Relaxed point defects in KPrMo2O8 (I-4)

Each is one defect in a periodic cell, named by the atoms that it adds and removes. Nearby atoms may have rearranged, and its site needn't be the most stable one. Unless it was free, the lattice is the bulk crystal's, which may come from another functional.

O in place of one K atom (K4Mo10O41Pr5, charge -1), loosely relaxed in r2SCAN:
60
Lattice="8.1176 2.7059 -5.9611 -2.7059 8.1176 -5.9611 8.1176 2.7059 5.9611" pbc="T T T"
O 6.633 8.929 -9.886
Mo 5.383 8.088 -8.935
Pr 8 10.727 -8.95
O 6.229 6.816 -8.057
O 4.567 9.358 -8.027
O 1.951 9.388 -7.075
O 3.404 6.841 -7.044
O 8.719 6.809 -7.032
O 7.425 9.391 -7.026
Mo 2.643 8.102 -6.043
Mo 8.099 8.113 -6.009
K 10.85 10.745 -5.992
Mo 8.107 2.717 -5.942
K 5.43 5.463 -5.943
O 1.376 7.425 -4.992
O 6.818 7.472 -4.957
O 9.442 8.744 -5.026
O 3.867 8.802 -5.01
O 9.402 3.37 -4.917
O 12.228 12.833 -4.945
O 7.143 9.969 -3.98
O 1.472 4.52 -3.95
O 6.924 4.532 -3.891
O 3.938 6.304 -3.935
O 9.403 6.271 -3.896
O 12.241 9.968 -3.91
O 9.529 11.686 -3.913
Pr 5.395 8.419 -3.161
Mo 2.7 5.42 -3.04
Mo 8.157 5.42 -2.962
Pr 10.788 8.175 -3.042
Mo 8.252 10.879 -2.987
Pr 5.481 2.728 -2.947
Mo 13.101 5.214 -2.668
O 3.577 4.197 -2.1
O 1.816 6.659 -2.123
O 7.314 6.699 -2.104
O 12.521 6.785 -2.062
O 3.464 9.47 -2.053
O 9.068 4.22 -2.02
O 9.031 9.597 -2.026
O 11.757 4.337 -1.234
O 6.108 4.14 -1.084
O 4.834 6.758 -1.07
O 6.075 9.612 -1.073
O 15.566 6.726 -0.966
O 10.109 6.761 -0.982
Mo 5.425 5.419 -0.074
Mo 10.866 5.477 -0.053
K 2.674 2.744 -0.042
K 8.045 8.103 -0.017
O 9.691 4.683 0.944
O 4.109 4.78 0.932
O 6.717 5.989 1.015
O 12.114 6.134 1.003
O 3.937 1.788 2.081
O 7.717 2.9 2.284
O 6.387 3.443 2.403
Pr 8.097 5.235 2.9
O 10.036 4.016 3.828

O in place of one K atom (K4Mo10O41Pr5, charge -2, atomic moments summing to 0.9 μB), loosely relaxed in r2SCAN:
60
Lattice="8.1176 2.7059 -5.9611 -2.7059 8.1176 -5.9611 8.1176 2.7059 5.9611" pbc="T T T"
Mo 5.409 10.819 -11.918
O 6.637 8.96 -9.88
Mo 5.398 8.087 -8.939
Pr 8.03 10.779 -8.926
O 6.237 6.805 -8.078
O 4.564 9.345 -8.018
O 8.711 6.778 -7.064
O 1.932 9.364 -7.116
O 3.467 6.827 -7.011
O 7.448 9.376 -7.036
Mo 2.646 8.092 -6.065
K 5.451 5.422 -5.97
Mo 8.131 8.089 -6.032
K 10.86 10.775 -6.038
O 9.507 8.682 -5.073
O 1.386 7.445 -4.99
O 6.832 7.463 -4.982
O 3.829 8.85 -5.027
O 9.402 3.386 -4.947
O 12.241 12.843 -4.945
O 1.489 4.52 -3.984
O 3.937 6.306 -3.969
O 6.888 4.565 -3.922
O 9.394 6.26 -3.911
O 7.403 9.871 -3.924
O 12.251 9.968 -3.908
O 9.645 11.658 -3.871
Pr 5.432 8.472 -3.19
Mo 2.708 5.411 -3.071
Pr 5.497 2.75 -2.963
Mo 8.127 5.439 -2.983
Pr 10.821 8.114 -3.014
Mo 8.391 10.873 -2.905
O 3.425 9.525 -2.163
O 3.586 4.173 -2.144
O 8.958 4.185 -2.056
O 1.821 6.639 -2.141
O 7.292 6.729 -2.128
O 12.536 6.653 -1.98
O 9.156 9.589 -1.915
O 11.567 4.148 -1.132
O 6.076 4.151 -1.066
O 4.813 6.727 -1.073
O 10.091 6.702 -1.056
O 15.558 6.669 -1.034
O 6.078 9.553 -1.033
K 2.662 2.756 -0.075
Mo 10.871 5.425 -0.088
Mo 5.393 5.423 -0.042
K 8.071 8.089 -0.007
O 9.671 4.688 0.945
O 4.008 4.829 0.912
O 6.692 6.069 1.002
O 12.147 6.066 0.97
O 6.148 3.631 1.937
O 3.871 1.864 2.082
O 8.118 2.706 2.356
Pr 8.095 5.058 2.78
Mo 5.161 2.659 2.99
O 10.091 4.003 3.824

O in place of one Pr atom (K5Mo10O41Pr4, charge +1, atomic moments summing to 1.7 μB), loosely relaxed in r2SCAN:
60
Lattice="8.1176 2.7059 -5.9611 -2.7059 8.1176 -5.9611 8.1176 2.7059 5.9611" pbc="T T T"
O 6.816 8.907 -9.801
Mo 5.193 8.518 -9.236
Pr 8.174 10.813 -8.97
O 7.453 6.854 -8.055
O 4.55 9.493 -7.948
O 6.209 7.347 -7.743
O 8.336 7.112 -7.077
O 3.32 6.863 -7.009
O 1.994 9.429 -6.914
O 7.339 9.681 -6.897
K 5.477 5.428 -6.035
K 10.811 10.744 -6.004
Mo 2.711 8.143 -5.943
Mo 7.719 8.638 -5.543
O 9.491 3.314 -4.976
O 9.371 8.765 -4.994
O 6.733 7.342 -4.876
O 1.461 7.418 -4.921
O 4.018 8.83 -4.931
O 12.476 12.463 -4.611
O 1.848 4.466 -4.299
O 6.97 9.8 -4.175
O 6.96 4.413 -3.935
O 4.075 6.244 -3.901
O 9.362 6.254 -3.881
O 12.303 9.878 -3.774
O 9.66 11.625 -3.717
Mo 2.73 5.368 -3.126
Mo 8.189 10.861 -3.107
Mo 8.137 5.355 -2.984
Pr 10.776 8.105 -2.974
Pr 5.366 2.804 -2.876
Pr 5.363 8.028 -2.942
O 1.7 6.521 -2.224
O 8.834 9.492 -2.209
O 3.493 4.111 -2.123
O 7.249 6.58 -2.073
O 12.62 6.732 -2.07
O 3.541 9.443 -2.143
O 9.041 4.151 -2.048
O 11.783 4.257 -1.244
O 4.631 6.689 -1.09
O 5.999 4.121 -1.029
O 10.264 6.629 -1.049
O 6.085 9.421 -0.984
O 15.45 6.394 -0.838
K 2.457 2.782 -0.13
Mo 5.256 5.395 -0.016
Mo 11.068 5.367 -0.029
K 8.158 7.976 0.015
K 8.013 3.034 0.141
Mo 5.474 10.664 0.094
O 12.441 5.967 0.897
O 10.107 4.361 1.017
O 3.915 4.775 0.991
O 6.495 6.067 0.965
O 4.032 1.846 2.012
O 6.327 3.493 2.017
Mo 5.274 2.573 3.017
O 10.036 3.752 3.906

O in place of one Pr atom (K5Mo10O41Pr4, charge -1), loosely relaxed in r2SCAN:
60
Lattice="8.1176 2.7059 -5.9611 -2.7059 8.1176 -5.9611 8.1176 2.7059 5.9611" pbc="T T T"
O 4.351 9.794 -10.517
O 6.763 8.935 -9.776
Mo 5.279 8.353 -9.026
Pr 8.198 10.862 -8.962
O 7.65 6.854 -8.138
O 4.558 9.504 -7.938
O 6.258 7.17 -7.817
O 3.444 6.885 -7.034
O 8.45 7.087 -6.966
O 1.985 9.398 -6.985
O 7.357 9.639 -6.85
K 5.536 5.398 -6.028
Mo 2.729 8.137 -5.986
K 10.835 10.829 -5.984
Mo 13.587 13.299 -5.791
Mo 7.878 8.455 -5.678
O 1.477 7.429 -4.958
O 4.002 8.838 -4.981
O 9.495 3.292 -4.929
O 6.687 7.443 -4.861
O 9.416 8.811 -4.923
O 1.839 4.626 -4.204
O 7.039 9.809 -4.124
O 6.911 4.47 -3.913
O 4.112 6.281 -3.915
O 9.288 6.287 -3.925
O 12.234 9.958 -3.796
O 9.514 11.625 -3.765
Mo 2.795 5.444 -3.051
Mo 8.1 5.387 -2.971
Mo 8.199 10.713 -3.01
Pr 5.355 2.749 -2.948
Pr 10.859 8.047 -2.946
Pr 5.341 8.112 -2.947
O 1.76 6.625 -2.182
O 3.536 9.5 -2.192
O 3.516 4.103 -2.104
O 9.012 4.164 -2.073
O 7.203 6.61 -2.059
O 12.66 6.701 -2.054
O 8.964 9.4 -2.103
O 11.683 4.182 -1.207
O 4.522 6.618 -1.206
O 6.036 4.111 -1.079
O 10.163 6.678 -1.074
O 6.051 9.31 -0.907
O 15.435 6.316 -0.762
K 2.451 2.712 -0.148
Mo 5.218 5.378 -0.106
Mo 11.02 5.434 -0.104
K 8.071 2.98 0.124
K 8.141 7.951 0.067
O 9.916 4.624 0.926
O 3.897 4.761 0.928
O 12.38 6.003 0.91
O 6.379 6.159 0.881
O 6.335 3.49 1.885
O 3.986 1.901 2.014
Mo 5.292 2.671 2.955
O 9.982 3.589 3.988

O in place of one Pr atom (K5Mo10O41Pr4, charge -3), loosely relaxed in r2SCAN:
60
Lattice="8.1176 2.7059 -5.9611 -2.7059 8.1176 -5.9611 8.1176 2.7059 5.9611" pbc="T T T"
Mo 5.539 10.525 -11.654
O 4.28 9.777 -10.5
O 6.686 9.127 -9.964
Mo 5.243 8.361 -9.11
Pr 8.151 10.811 -8.955
O 6.974 6.003 -8.284
O 6.215 7.126 -8.233
O 4.554 9.467 -7.905
O 3.427 6.826 -6.972
O 2.014 9.397 -6.973
O 7.482 9.636 -6.867
O 8.928 7.254 -6.748
K 5.623 5.427 -6.102
Mo 2.723 8.112 -5.979
K 10.803 10.854 -5.98
Mo 8.09 8.366 -5.77
O 1.45 7.427 -4.965
O 3.987 8.807 -4.955
O 9.475 3.422 -4.895
O 6.784 7.472 -4.924
O 9.318 9.063 -4.652
O 1.86 4.662 -4.118
O 4.16 6.26 -3.951
O 6.904 4.489 -3.905
O 9.319 6.306 -3.913
O 6.842 9.928 -3.883
O 12.09 9.98 -3.805
O 9.412 11.704 -3.745
Mo 8.114 5.401 -2.987
Mo 2.865 5.481 -3.009
Pr 5.404 8.142 -3.001
Pr 10.84 8.119 -2.965
Pr 5.38 2.704 -2.944
Mo 8.173 10.696 -2.936
O 1.87 6.745 -2.22
O 3.57 9.514 -2.223
O 3.607 4.133 -2.069
O 9.01 4.189 -2.061
O 7.225 6.627 -2.07
O 12.644 6.675 -2.077
O 8.982 9.423 -1.984
O 4.494 6.615 -1.278
O 11.68 4.197 -1.223
O 6.081 4.113 -1.079
O 10.183 6.725 -1.073
O 6.092 9.271 -0.864
O 15.42 6.17 -0.664
Mo 5.183 5.375 -0.167
K 2.528 2.702 -0.124
Mo 11.03 5.463 -0.127
K 8.121 2.895 0.109
K 8.162 7.892 0.122
O 6.289 6.228 0.811
O 9.865 4.703 0.87
O 3.872 4.777 0.885
O 12.384 6.032 0.897
O 6.299 3.478 1.816
O 3.986 1.858 2.02
Mo 5.294 2.661 2.929
O 10.035 3.595 4.109

O in place of one Pr atom (K5Mo10O41Pr4, charge +2, atomic moments summing to 0.8 μB), loosely relaxed in r2SCAN:
60
Lattice="8.1176 2.7059 -5.9611 -2.7059 8.1176 -5.9611 8.1176 2.7059 5.9611" pbc="T T T"
O 6.816 8.885 -9.791
Mo 5.12 8.624 -9.402
Pr 8.149 10.819 -8.969
O 7.492 6.857 -8.074
O 4.58 9.48 -7.994
O 6.321 7.328 -7.755
O 8.439 7.201 -7.272
O 3.297 6.842 -6.996
O 2.031 9.413 -6.861
O 7.304 9.679 -6.9
K 5.422 5.419 -6.008
K 10.779 10.71 -6.015
Mo 2.734 8.114 -5.902
Mo 7.668 8.752 -5.459
O 9.481 3.334 -4.997
O 6.797 7.316 -4.956
O 4.095 8.758 -4.954
O 9.341 8.806 -4.978
O 1.512 7.366 -4.828
O 12.433 12.49 -4.715
O 1.873 4.364 -4.387
O 6.915 9.825 -4.115
O 6.962 4.394 -3.953
O 4.035 6.207 -3.865
O 9.371 6.244 -3.883
O 12.358 9.858 -3.748
O 9.713 11.623 -3.666
Mo 2.68 5.296 -3.176
Mo 8.205 10.918 -3.083
Mo 8.137 5.349 -3.001
Pr 10.764 8.126 -2.975
Pr 5.347 8.006 -2.929
Pr 5.373 2.82 -2.842
O 3.441 4.064 -2.169
O 1.553 6.336 -2.204
O 8.799 9.531 -2.19
O 7.245 6.586 -2.105
O 3.538 9.417 -2.124
O 9.024 4.15 -2.043
O 12.512 6.729 -2.002
O 11.781 4.226 -1.237
O 10.304 6.604 -1.069
O 4.636 6.731 -1.059
O 5.954 4.143 -1.015
O 6.1 9.495 -1.035
O 15.472 6.491 -0.909
K 2.549 2.795 -0.07
Mo 11.08 5.332 -0.01
Mo 5.262 5.435 0.012
K 8.158 7.987 -0.007
Mo 5.476 10.742 0.018
K 7.952 3.076 0.187
O 12.46 5.914 0.904
O 10.155 4.284 1.037
O 3.92 4.815 1.016
O 6.536 6.073 0.961
O 4.063 1.819 2.017
O 6.288 3.498 2.127
Mo 5.242 2.563 3.084
O 10.091 3.835 3.934

O in place of one Pr atom (K5Mo10O41Pr4, charge -2, atomic moments summing to 0.8 μB), loosely relaxed in r2SCAN:
60
Lattice="8.1176 2.7059 -5.9611 -2.7059 8.1176 -5.9611 8.1176 2.7059 5.9611" pbc="T T T"
O 6.695 8.963 -9.789
Pr 8.11 10.805 -8.986
Mo 5.325 8.236 -8.889
O 4.516 9.554 -8.001
O 6.064 7.241 -7.712
O 3.329 6.816 -6.966
O 1.986 9.389 -6.983
O 7.395 9.586 -6.834
O 8.662 6.993 -6.709
K 5.517 5.387 -6.045
Mo 2.69 8.126 -5.965
K 10.828 10.824 -5.985
Mo 13.549 13.37 -5.859
Mo 7.885 8.448 -5.614
O 3.989 8.794 -4.962
O 9.439 3.339 -4.92
O 1.418 7.442 -4.942
O 6.723 7.401 -4.815
O 9.369 8.932 -4.811
O 12.314 12.679 -4.76
O 1.908 4.638 -4.352
O 6.964 9.802 -4.12
O 6.885 4.542 -3.91
O 4.146 6.266 -3.886
O 9.29 6.325 -3.938
O 12.208 9.952 -3.771
O 9.49 11.629 -3.776
Mo 2.792 5.411 -3.107
Pr 5.395 2.721 -2.988
Mo 8.105 5.42 -2.979
Mo 8.172 10.711 -3.036
Pr 5.335 8.12 -2.92
Pr 10.856 8.085 -2.948
O 3.502 4.08 -2.155
O 1.769 6.595 -2.224
O 3.517 9.503 -2.181
O 0.536 4.181 -2.079
O 8.985 4.167 -2.088
O 12.634 6.69 -2.071
O 8.919 9.416 -2.093
O 7.211 6.626 -2.044
O 11.642 4.161 -1.223
O 4.555 6.637 -1.159
O 5.998 4.108 -1.08
O 10.116 6.647 -1.116
O 15.5 6.432 -0.882
O 6.036 9.349 -0.949
K 2.535 2.658 -0.134
Mo 5.222 5.371 -0.077
Mo 10.976 5.418 -0.125
K 8.037 2.927 0.08
K 8.085 7.973 0.08
O 9.877 4.591 0.907
O 3.874 4.758 0.927
O 12.345 5.986 0.868
O 6.415 6.098 0.915
O 6.291 3.448 1.85
O 3.958 1.859 2.026
Mo 5.259 2.65 2.95
O 9.99 3.616 3.955

O in place of one Mo atom (K5Mo9O41Pr5, charge +2, atomic moments summing to 1.7 μB), loosely relaxed in r2SCAN:
60
Lattice="8.1176 2.7059 -5.9611 -2.7059 8.1176 -5.9611 8.1176 2.7059 5.9611" pbc="T T T"
O 4.15 10.283 -10.836
O 6.714 8.955 -9.847
Pr 8.27 10.668 -9.022
Mo 5.447 8.161 -8.906
O 6.27 6.896 -7.989
O 4.618 9.458 -8.016
O 3.491 6.918 -6.999
O 1.976 9.329 -7.007
O 7.534 9.414 -7
O 8.782 6.797 -6.943
K 5.436 5.352 -5.98
Mo 2.72 8.12 -5.954
K 10.813 10.828 -5.954
Mo 8.099 8.092 -5.95
O 9.482 3.306 -4.974
O 6.78 7.453 -4.962
O 1.482 7.344 -4.947
O 3.948 8.896 -4.939
O 9.378 8.622 -4.828
O 3.959 6.279 -3.982
O 1.45 4.578 -3.868
O 6.828 9.951 -3.897
O 12.296 10.051 -3.882
O 9.361 11.558 -3.889
O 9.572 6.038 -3.671
O 6.454 4.842 -3.548
Pr 5.29 8.21 -3.074
Pr 5.329 2.536 -2.958
O 9.524 4.992 -3.048
Mo 2.764 5.391 -3.02
Mo 8.089 10.755 -2.953
Pr 10.904 8.285 -2.882
O 7.159 5.241 -2.526
O 7.095 6.498 -2.261
O 3.635 4.132 -2.125
O 12.616 6.645 -2.094
O 1.98 6.652 -2.054
O 3.459 9.566 -2.071
O 8.929 9.502 -2.017
O 11.209 4.114 -1.124
O 4.942 6.645 -1.07
O 6.021 9.49 -1.061
O 15.614 6.706 -0.997
O 10.164 6.782 -0.983
O 6.037 4.037 -0.843
K 2.723 2.707 -0.061
K 8.209 2.761 -0.028
Mo 10.787 5.445 -0.01
K 8.046 8.034 -0.017
Mo 5.449 10.807 -0.01
Mo 5.385 5.373 0.117
O 9.486 4.827 1.015
O 12.147 5.977 1.002
O 4.007 4.792 1.067
O 6.657 6.06 1.123
O 4.137 1.826 1.997
O 6.64 3.557 2.066
Mo 5.361 2.706 2.939
Pr 8.118 5.411 3.023
O 9.98 3.936 3.883

O in place of one Mo atom (K5Mo9O41Pr5, charge +4), loosely relaxed in r2SCAN:
60
Lattice="8.1176 2.7059 -5.9611 -2.7059 8.1176 -5.9611 8.1176 2.7059 5.9611" pbc="T T T"
O 4.729 10.207 -9.656
Mo 5.554 7.96 -8.88
Pr 8.385 10.662 -8.892
O 4.627 9.748 -8.363
O 6.24 6.563 -8.13
O 3.571 7.122 -7.268
O 7.338 9.243 -7.095
O 8.691 6.715 -6.991
O 2.045 9.538 -6.986
Mo 2.708 8.172 -6.079
K 5.313 5.402 -6.024
Mo 8.078 8.047 -5.988
K 5.45 10.811 -5.965
K 10.891 10.947 -5.917
O 1.476 7.417 -5.049
O 6.759 7.438 -4.996
O 9.393 8.675 -4.95
O 3.97 8.816 -5.036
O 12.438 10.041 -3.96
O 6.548 4.787 -3.862
O 3.941 6.258 -3.879
O 6.899 9.945 -3.878
O 9.394 11.672 -3.892
O 1.511 4.585 -3.843
O -1.246 5.987 -3.771
O 9.154 6.008 -3.768
O 8.72 3.219 -3.696
Pr 5.303 8.156 -3.114
Pr 10.821 8.12 -3.038
Mo 8.142 10.823 -2.979
Pr 5.12 2.856 -2.903
Mo 2.73 5.436 -2.9
Mo 7.787 5.444 -2.859
O 8.857 3.662 -2.416
O 7.212 6.924 -2.159
O 12.656 6.634 -2.112
O 3.561 9.587 -2.105
O 9.019 9.631 -2.004
O 3.574 4.24 -1.888
O 1.914 6.677 -1.937
O 6.383 4.381 -1.25
O 11.399 4.08 -1.101
O 10.122 6.677 -1.132
O 4.795 6.803 -1.013
O 6.04 9.927 -1.039
O 5.437 10.815 -0.337
Mo 10.83 5.424 -0.09
Mo 5.472 5.468 -0.076
K 8.134 8.133 -0.022
K 2.573 2.651 0.084
O 4.224 4.735 0.947
O 9.516 4.787 0.898
O 12.131 6.041 0.962
O 6.727 6.105 0.968
O 4.154 1.802 2.019
O 6.679 3.566 2.036
Mo 5.398 2.708 2.902
Pr 8.211 5.406 2.851
O 9.972 3.998 3.861
O 7.526 3.601 4.967

O in place of one Mo atom (K5Mo9O41Pr5, charge -2), loosely relaxed in r2SCAN:
60
Lattice="8.1176 2.7059 -5.9611 -2.7059 8.1176 -5.9611 8.1176 2.7059 5.9611" pbc="T T T"
O 6.72 9.02 -9.853
Mo 5.454 8.192 -8.951
Pr 8.09 11.003 -8.902
O 4.545 9.475 -8.111
O 6.23 6.905 -8.006
O 7.409 9.406 -7.063
O 3.343 6.823 -6.974
O 8.782 6.802 -7.024
O 2.02 9.403 -6.893
Mo 8.108 8.126 -6.04
K 5.402 10.757 -5.954
K 10.852 10.843 -6.001
K 5.459 5.272 -5.937
Mo 2.684 8.078 -5.916
O 12.818 12.589 -5.653
O 6.799 7.455 -5.064
O 4.045 8.685 -4.982
O 9.354 8.837 -5.016
O 1.386 7.444 -4.874
O 9.277 3.931 -4.239
O 1.382 4.557 -3.886
O 3.915 6.187 -3.899
O 6.853 9.97 -3.885
O 12.314 10.106 -3.94
O 9.422 6.451 -3.759
O 9.365 11.599 -3.803
O 6.735 4.316 -3.721
Mo 8.284 5.139 -3.106
Mo 2.64 5.38 -2.963
Pr 5.476 7.957 -3.044
Pr 10.786 8.11 -2.958
Mo 8.043 10.834 -2.9
Pr 5.294 2.753 -2.84
O 7.261 6.524 -2.345
O 12.595 6.763 -2.152
O 3.706 9.4 -2.208
O 3.469 4.138 -2.001
O 1.839 6.638 -2.029
O 8.909 9.583 -1.987
O 9.016 4.359 -1.694
O 6.248 9.726 -1.257
O 4.801 6.691 -1.029
O 5.984 4.058 -0.916
O 11.528 4.157 -0.916
O 10.202 6.789 -0.859
O 5.525 10.548 -0.422
Mo 5.384 5.407 0.049
K 8.024 8.059 -0.042
Mo 10.769 5.412 0.077
K 2.67 2.674 0.155
O 3.999 4.872 0.997
O 9.497 4.712 1.11
O 12.066 6.024 1.142
O 6.662 6.109 1.077
O 6.524 3.57 1.811
O 4.269 1.888 2.306
Pr 8.011 5.33 3.01
Mo 5.622 2.805 3.116
O 9.952 4.063 3.908
O 6.937 3.768 4.375

O in place of one Mo atom (K5Mo9O41Pr5, charge -4), loosely relaxed in r2SCAN:
60
Lattice="8.1176 2.7059 -5.9611 -2.7059 8.1176 -5.9611 8.1176 2.7059 5.9611" pbc="T T T"
O 4.201 10.291 -10.888
O 6.777 9.026 -9.845
Pr 8 11.05 -9.06
Mo 5.496 8.118 -9.019
O 4.594 9.258 -8.05
O 6.299 6.866 -8.033
O 3.214 6.746 -7.079
O 7.428 9.535 -7.097
O 2.182 9.529 -6.984
Mo 8.205 8.19 -6.236
K 5.258 5.433 -5.978
Mo 2.691 8.113 -6.05
K 10.857 10.826 -5.97
K 5.358 10.738 -5.937
O 6.943 7.414 -5.331
O 4.061 8.596 -5.052
O 1.321 7.585 -5.03
O 9.399 8.688 -5.026
O 9.135 11.645 -4.23
O 12.469 10.032 -4.126
O 3.605 6.234 -3.99
O 1.36 4.489 -3.899
O 6.815 9.861 -3.897
O 6.054 5.251 -3.464
O 9.997 5.278 -3.244
Pr 5.987 7.479 -3.074
Mo 8 10.902 -3.105
Pr 5.831 3.215 -2.919
Mo 2.565 5.369 -2.923
O 8.608 5.013 -2.781
Pr 10.255 7.768 -2.805
O 8.442 3.549 -2.579
O 8.089 7.469 -2.542
O 12.538 6.76 -2.084
O 8.985 9.913 -2.062
O 3.586 4.214 -2.05
O 1.752 6.659 -1.975
O 3.45 9.858 -1.75
O 0.851 4.173 -1.234
O 15.49 6.812 -1.068
O 5.978 9.45 -1.141
O 11.39 4.122 -0.987
O 4.837 6.667 -0.956
O 6.025 4.168 -0.648
O 10.209 6.625 -0.638
K 2.769 2.692 -0.007
K 8.104 8.194 -0.023
Mo 10.868 5.276 0.255
Mo 5.327 5.484 0.266
O 1.334 0.589 0.696
O 9.457 4.593 1.144
O 3.968 4.788 1.178
O 12.214 5.993 1.16
O 6.712 6.192 1.157
O 4.326 1.835 2.073
O 6.666 3.612 2.124
Pr 8.089 5.416 2.983
Mo 5.386 2.816 3.081
O 9.897 4.04 3.841
Mo 8.074 2.694 5.763

O in place of one Mo atom (K5Mo9O41Pr5, charge -6), loosely relaxed in r2SCAN:
60
Lattice="8.1176 2.7059 -5.9611 -2.7059 8.1176 -5.9611 8.1176 2.7059 5.9611" pbc="T T T"
O 4.154 9.578 -10.207
O 6.736 9.124 -9.731
Mo 5.201 8.386 -9.108
Pr 8.1 11.018 -8.927
O 6.146 7.014 -8.249
O 4.46 9.226 -7.696
O 8.699 6.862 -7.071
O 7.465 9.528 -7.001
O 3.303 6.759 -6.84
O 1.923 9.349 -6.835
K 5.462 5.348 -6.013
Mo 8.103 8.19 -6.044
Mo 2.75 8.106 -5.859
K 5.425 10.826 -5.919
K 10.898 10.907 -5.91
O 6.785 7.513 -5.063
O 9.442 8.818 -5.107
O 4.096 8.753 -4.919
O 1.522 7.445 -4.757
O 9.266 3.961 -4.222
O 6.894 10.011 -3.973
O 1.455 4.648 -3.913
O 4.019 6.231 -3.877
O 9.336 6.455 -3.883
O 12.229 9.776 -3.863
O 6.699 4.402 -3.777
O 9.242 11.598 -3.602
Mo 8.236 5.159 -3.151
Mo 2.718 5.433 -2.965
Pr 5.602 8.125 -2.981
Pr 10.798 8.08 -3.008
Pr 5.386 2.541 -2.925
Mo 7.912 10.769 -2.68
O 7.27 6.555 -2.338
O 3.697 9.441 -2.184
O 9.014 9.354 -2.242
O 12.458 6.654 -2.057
O 3.483 4.143 -2.03
O 1.907 6.664 -1.996
O 8.968 4.357 -1.727
O 6.44 9.655 -1.38
O 4.736 6.639 -1.09
O 6.018 4.026 -1.027
O 11.482 4.098 -0.898
O 10.134 6.795 -0.91
O 7.4 10.51 -0.707
K 2.515 2.58 0.022
Mo 5.351 5.334 -0.047
Mo 10.755 5.438 0.023
K 8.078 8.131 -0.012
O 3.988 4.699 0.869
O 6.647 6.104 0.894
O 9.421 4.842 0.993
O 12.055 6.034 1.096
O 6.44 3.615 1.745
O 4.258 1.914 2.329
Pr 7.874 5.447 2.936
Mo 5.646 2.864 3.169
O 9.772 4.246 3.639
O 6.843 3.91 4.253

O in place of one Mo atom (K5Mo9O41Pr5, charge +3, atomic moments summing to 0.9 μB), loosely relaxed in r2SCAN:
60
Lattice="8.1176 2.7059 -5.9611 -2.7059 8.1176 -5.9611 8.1176 2.7059 5.9611" pbc="T T T"
O 6.697 8.913 -9.887
Pr 8.241 10.598 -9.156
Mo 5.405 8.13 -8.955
O 6.229 6.886 -8.03
O 4.619 9.433 -8.037
O 8.722 6.832 -7.055
O 3.485 6.945 -7.061
O 1.924 9.357 -7.001
O 7.627 9.524 -7.006
K 5.423 5.414 -6.007
Mo 2.684 8.109 -6.002
Mo 8.095 8.118 -6.009
K 5.501 10.832 -6.005
K 10.74 10.769 -5.981
O 6.732 7.537 -5.057
O 1.495 7.249 -4.988
O 3.896 8.859 -4.958
O 9.396 3.322 -4.922
O 9.399 8.506 -4.859
O 12.209 12.937 -4.885
O 1.686 4.4 -4.135
O 4.084 6.256 -3.918
O 6.865 9.98 -3.894
O 12.253 10.033 -3.931
O 9.346 11.634 -3.895
O 6.647 4.791 -3.66
Mo 2.835 5.365 -3.079
O 10.023 5.648 -3.062
Pr 5.287 8.281 -3.095
Pr 5.386 2.549 -2.905
Pr 10.895 8.26 -2.936
Mo 8.095 10.818 -2.94
O 7.302 5.276 -2.656
O 7.125 6.518 -2.402
O 9.831 4.689 -2.235
O 1.943 6.555 -2.157
O 3.639 4.152 -2.101
O 12.634 6.679 -2.137
O 3.368 9.542 -2.058
O 8.951 9.554 -2.03
O 10.938 4.482 -1.236
O 4.996 6.683 -1.099
O 5.969 9.55 -1.082
O 15.54 6.72 -0.97
O 6.107 4.06 -0.935
O 10.114 6.992 -0.863
K 7.897 8.076 -0.101
K 2.591 2.758 0.02
Mo 5.421 5.366 0.048
Mo 16.208 5.409 0.011
Mo 10.591 5.806 0.32
O 4.057 4.775 1.009
O 12.178 6.034 1.03
O 9.402 4.752 1.059
O 6.676 6.024 1.096
O 4.079 1.798 1.994
O 6.654 3.474 2.061
Mo 5.323 2.687 2.921
Pr 8.032 5.337 3.048
O 9.945 3.966 3.911

O in place of one Mo atom (K5Mo9O41Pr5, charge +1, atomic moments summing to 0.8 μB), loosely relaxed in r2SCAN:
60
Lattice="8.1176 2.7059 -5.9611 -2.7059 8.1176 -5.9611 8.1176 2.7059 5.9611" pbc="T T T"
O 4.149 10.269 -10.829
O 6.714 8.949 -9.869
Pr 8.284 10.653 -9.029
Mo 5.436 8.158 -8.933
O 6.248 6.883 -8.026
O 4.636 9.452 -8.02
O 8.732 6.785 -6.956
O 3.487 6.919 -7.015
O 2.002 9.364 -7.004
O 7.537 9.443 -6.999
K 5.429 5.357 -5.967
Mo 2.711 8.12 -5.967
Mo 8.075 8.093 -5.961
K 10.789 10.815 -5.94
O 9.468 3.318 -4.972
O 1.448 7.352 -4.98
O 6.71 7.489 -5.039
O 3.945 8.865 -4.943
O 9.367 8.549 -4.812
O 3.88 6.27 -3.991
O 1.399 4.573 -3.873
O 6.854 9.934 -3.881
O 12.263 10.052 -3.881
O 9.344 11.62 -3.892
O 6.308 4.945 -3.504
O 9.775 5.814 -3.532
Mo 2.716 5.377 -3.013
Pr 5.293 8.124 -3.034
Mo 8.1 10.782 -2.955
Pr 5.386 2.666 -2.919
O 7.376 5.501 -2.933
Pr 10.907 8.255 -2.895
O 9.642 4.85 -2.792
O 7.156 6.676 -2.338
O 3.561 4.121 -2.099
O 1.926 6.645 -2.054
O 12.648 6.644 -2.095
O 3.456 9.546 -2.06
O 8.974 9.554 -2.016
O 11.326 4.128 -1.049
O 4.748 6.63 -1.035
O 15.592 6.695 -1.005
O 6.009 9.477 -1.044
O 6.012 4.023 -0.892
O 10.225 6.776 -0.939
K 8.048 8.004 -0.075
K 2.7 2.713 -0.05
K 8.193 2.756 -0.017
Mo 5.358 5.364 0.05
Mo 10.828 5.444 0.049
Mo 5.44 10.807 -0.005
O 9.497 4.804 1.028
O 4.055 4.747 1.102
O 6.646 6.048 1.059
O 12.144 6.044 1.081
O 4.153 1.805 1.998
O 6.681 3.518 2.086
Mo 5.375 2.687 2.943
Pr 8.09 5.4 2.991
O 9.952 3.935 3.895
